Relaxed structures: C2/m Ta2Te3(20-1) on Cmcm NbB(010)

2 cells of Ta2Te3(20-1) on 7 of NbB(010), with [010] along [10-2]; the film is strained by +1.4% and −0.5% in the plane and −0.5% along its normal. The learned potential PET-MAD placed the film on the substrate, for up to three pairs of terminations. DFT then relaxed up to 6 Å on each side of the interface, with the rest of the substrate held and the rest of the film rigid, and the same atoms of each slab alone.

The interface (42 B, 42 Nb, 16 Ta and 24 Te atoms), relaxed in r2SCAN+rVV10:
124
Lattice="-6.3284 3.2922 0 -3.1642 -9.8767 0 0 0 38.4" pbc="T T F"
Nb -8.705 -6.585 6.608
Nb -5.54 -6.585 6.608
Nb -2.376 -6.585 6.608
Nb -5.54 -3.293 6.608
Nb -2.376 -3.293 6.608
Nb -5.54 -0.001 6.608
Nb -2.376 -0.001 6.608
B -3.958 -8.235 7.345
B -7.122 -4.943 7.345
B -3.958 -4.943 7.345
B -7.122 -1.651 7.345
B -3.958 -1.651 7.345
B -0.794 -1.651 7.345
B -3.958 1.642 7.345
B -5.539 -8.232 8.33
B -8.703 -4.94 8.33
B -5.539 -4.94 8.33
B -2.375 -4.94 8.33
B -5.539 -1.647 8.33
B -2.375 -1.647 8.33
B -5.539 1.645 8.33
Nb -7.119 -6.587 9.089
Nb -3.954 -6.587 9.089
Nb -7.119 -3.294 9.089
Nb -3.954 -3.294 9.089
Nb -7.119 -0.002 9.089
Nb -3.954 -0.002 9.089
Nb -0.79 -0.002 9.089
Nb -5.537 -8.23 10.906
Nb -8.702 -4.937 10.906
Nb -5.537 -4.937 10.906
Nb -2.373 -4.937 10.906
Nb -5.537 -1.645 10.906
Nb -2.373 -1.645 10.906
Nb -5.537 1.647 10.906
B -7.12 -6.584 11.661
B -3.955 -6.584 11.661
B -7.12 -3.292 11.661
B -3.955 -3.292 11.661
B -7.12 0 11.661
B -3.955 0 11.661
B -0.791 0 11.661
B -8.702 -6.584 12.686
B -5.537 -6.584 12.686
B -2.373 -6.584 12.686
B -5.537 -3.292 12.686
B -2.373 -3.292 12.686
B -5.537 0 12.686
B -2.373 0 12.686
Nb -3.955 -8.236 13.43
Nb -7.123 -4.941 13.427
Nb -3.951 -4.937 13.424
Nb -7.122 -1.644 13.431
Nb -3.951 -1.642 13.432
Nb -0.79 -1.647 13.435
Nb -3.959 1.642 13.434
Nb -5.526 -3.278 15.242
Nb -8.705 -6.597 15.289
Nb -5.54 -6.608 15.252
Nb -2.372 -6.589 15.279
Nb -2.371 -3.281 15.286
Nb -5.535 -0.001 15.296
Nb -2.374 -0.005 15.287
B -7.128 -4.959 16.015
B -3.947 -4.939 16.037
B -3.96 -8.233 16.075
B -7.117 -1.637 16.063
B -3.95 -1.643 16.095
B -0.791 -1.648 16.116
B -3.961 1.634 16.099
B -5.539 -4.945 16.862
B -5.554 -8.221 16.998
B -8.707 -4.955 16.997
B -2.375 -4.925 16.988
B -5.534 -1.663 16.991
B -2.366 -1.638 17.03
B -5.546 1.633 17.032
Nb -7.077 -3.328 17.739
Nb -7.136 -6.567 17.841
Nb -4.003 -6.572 17.84
Nb -3.946 -3.308 17.846
Nb -7.121 -0.016 17.893
Nb -3.924 -0.016 17.892
Nb -0.823 0.028 17.856
Te -5.452 -4.894 19.655
Te -2.263 -6.491 20.007
Te -2.33 1.061 20.315
Te -2.342 -2.813 20.401
Te -5.472 -1.03 20.367
Te -5.503 2.774 20.387
Ta -4.375 -6.546 21.743
Ta -7.455 -4.925 21.766
Ta -4.667 -3.435 21.987
Ta -7.853 -1.665 22.078
Ta -3.285 -0.785 22.27
Ta -6.452 0.866 22.277
Ta -3.737 -9.272 22.582
Ta -6.874 -7.648 22.597
Te -2.521 -6.947 23.805
Te -5.659 -5.283 23.855
Te -2.515 -3.05 23.889
Te -5.632 -1.431 23.851
Te -2.558 0.641 24.562
Te -5.722 2.287 24.562
Te -3.651 -5.319 26.99
Te -6.815 -3.673 26.99
Te -3.696 -1.555 27.696
Te -6.86 0.091 27.696
Te -3.693 -9.245 27.808
Te -6.857 -7.599 27.808
Ta -2.483 -6.949 28.934
Ta -5.648 -5.303 28.934
Ta -2.891 -3.867 29.227
Ta -6.055 -2.22 29.227
Ta -1.535 -1.271 29.59
Ta -4.699 0.375 29.59
Ta -5.092 -8.066 29.934
Ta -8.256 -6.42 29.934
Te -3.877 -5.76 31.063
Te -7.042 -4.114 31.063
Te -3.89 -1.934 31.12
Te -7.054 -0.288 31.12
Te -0.783 0.145 31.871
Te -3.947 1.791 31.871

The strained slab of C2/m Ta2Te3(20-1) alone (16 Ta and 24 Te atoms), relaxed in r2SCAN+rVV10:
40
Lattice="-6.3284 3.2922 0 -3.1642 -9.8767 0 0 0 25.6" pbc="T T F"
Te -2.261 -6.533 6.76
Te -5.426 -4.886 6.759
Te -2.325 -2.806 7.493
Te -5.481 -1.144 7.494
Te -2.324 1.041 7.502
Te -5.489 2.686 7.503
Ta -4.25 -6.495 8.734
Ta -7.411 -4.848 8.733
Ta -4.698 -3.47 9.034
Ta -7.844 -1.833 9.033
Ta -3.287 -0.823 9.359
Ta -6.47 0.832 9.359
Ta -3.728 -9.315 9.612
Ta -6.89 -7.667 9.611
Te -2.503 -7.005 10.841
Te -5.666 -5.359 10.843
Te -2.501 -3.141 10.891
Te -5.659 -1.482 10.892
Te -2.543 0.619 11.587
Te -5.707 2.265 11.587
Te -3.636 -5.341 14.015
Te -6.8 -3.695 14.015
Te -3.681 -1.578 14.721
Te -6.845 0.068 14.721
Te -3.678 -9.267 14.833
Te -6.842 -7.621 14.833
Ta -2.468 -6.972 15.959
Ta -5.633 -5.326 15.959
Ta -2.876 -3.889 16.252
Ta -6.04 -2.243 16.252
Ta -1.52 -1.293 16.615
Ta -4.684 0.353 16.615
Ta -5.077 -8.088 16.959
Ta -8.241 -6.442 16.959
Te -3.862 -5.782 18.088
Te -7.026 -4.136 18.088
Te -3.875 -1.956 18.145
Te -7.039 -0.31 18.145
Te -0.768 0.123 18.896
Te -3.932 1.769 18.896
